Relaxed surfaces of TaVO5 (Pnma)

Miller indices refer to the conventional cell with roughly a = 11.9 Å, b = 5.5 Å, c = 6.9 Å. A slab's termination, or an adsorbate's site, needn't be the most stable one. Unless it was free, the lattice is the bulk crystal's, which may come from another functional.

A (100) slab with H added as an adsorbate (HO20Ta4V4, net moment 1 μB), relaxed in r2SCAN with the first 8 atoms held:
29
Lattice="5.55 0 0 0 6.9745 0 0 0 27.8747" pbc="T T F"
O 1.337 3.427 6.358
V 1.416 3.845 7.87
O 2.899 4.76 8.157
O 0.009 4.808 8.298
O 1.416 2.394 8.898
Ta 4.153 5.664 9.3
O 2.746 0 9.598
O 5.428 0.121 9.609
Ta 1.367 1.087 10.272
O 4.14 4.67 10.859
O 2.778 2.243 11.316
O 5.545 2.271 11.341
V 4.149 3.105 11.749
O 1.377 6.931 11.978
O 4.12 3.474 13.398
V 1.394 6.609 13.635
O 0.029 5.749 14.089
O 2.797 5.795 14.088
O 1.345 1.222 14.481
Ta 4.159 4.597 15.107
O 5.539 3.477 15.749
O 2.693 3.624 15.837
Ta 1.412 2.197 16.051
O 4.252 5.898 16.491
O 2.842 1.239 16.968
O 0.227 1.274 17.251
V 4.264 0.383 17.496
O 4.164 6.954 19.228
H 4.66 6.202 19.577

A (100) slab with H added as an adsorbate (HO20Ta4V4, net moment 1 μB), relaxed in r2SCAN with the first 8 atoms held:
29
Lattice="5.55 0 0 0 6.9745 0 0 0 27.8747" pbc="T T F"
O 1.337 3.427 6.358
V 1.416 3.845 7.87
O 2.899 4.76 8.157
O 0.009 4.808 8.298
O 1.416 2.394 8.898
Ta 4.153 5.664 9.3
O 2.746 0 9.598
O 5.428 0.121 9.609
Ta 1.367 1.086 10.271
O 4.147 4.68 10.865
O 2.78 2.259 11.289
O 5.547 2.274 11.335
V 4.15 3.108 11.738
O 1.399 6.972 12.005
O 4.11 3.454 13.392
V 1.287 6.594 13.649
O 5.353 5.889 13.977
O 2.558 5.575 14.153
O 1.424 1.144 14.604
Ta 4.082 4.613 15.071
O 0.156 3.682 15.584
O 2.894 3.417 15.96
Ta 1.314 2.286 16.059
O 4.158 5.953 16.411
O 0.013 1.478 17.141
O 2.539 1.291 17.518
V 4.223 0.318 17.616
H 1.938 0.955 18.196
O 4.503 6.86 19.11

A (100) slab with H added as an adsorbate (HO20Ta4V4, net moment 1 μB), relaxed in r2SCAN with the first 8 atoms held:
29
Lattice="5.55 0 0 0 6.9745 0 0 0 27.8747" pbc="T T F"
O 1.337 3.427 6.358
V 1.416 3.845 7.87
O 2.899 4.76 8.157
O 0.009 4.808 8.298
O 1.416 2.394 8.898
Ta 4.153 5.664 9.3
O 2.746 0 9.598
O 5.428 0.121 9.609
Ta 1.363 1.086 10.271
O 4.116 4.672 10.86
O 2.799 2.212 11.318
O 0.016 2.303 11.33
V 4.155 3.104 11.745
O 1.319 6.934 11.979
O 4.15 3.466 13.396
V 1.316 6.597 13.633
O 2.682 5.719 14.069
O 5.466 5.791 14.084
O 1.321 1.202 14.495
Ta 4.094 4.586 15.103
O 2.715 3.469 15.759
O 0.015 3.616 15.826
Ta 1.293 2.186 16.061
O 3.988 5.897 16.481
O 5.467 1.252 17.046
O 2.546 1.292 17.251
V 4.019 0.37 17.511
O 4.214 6.869 19.209
H 4.927 6.269 19.46
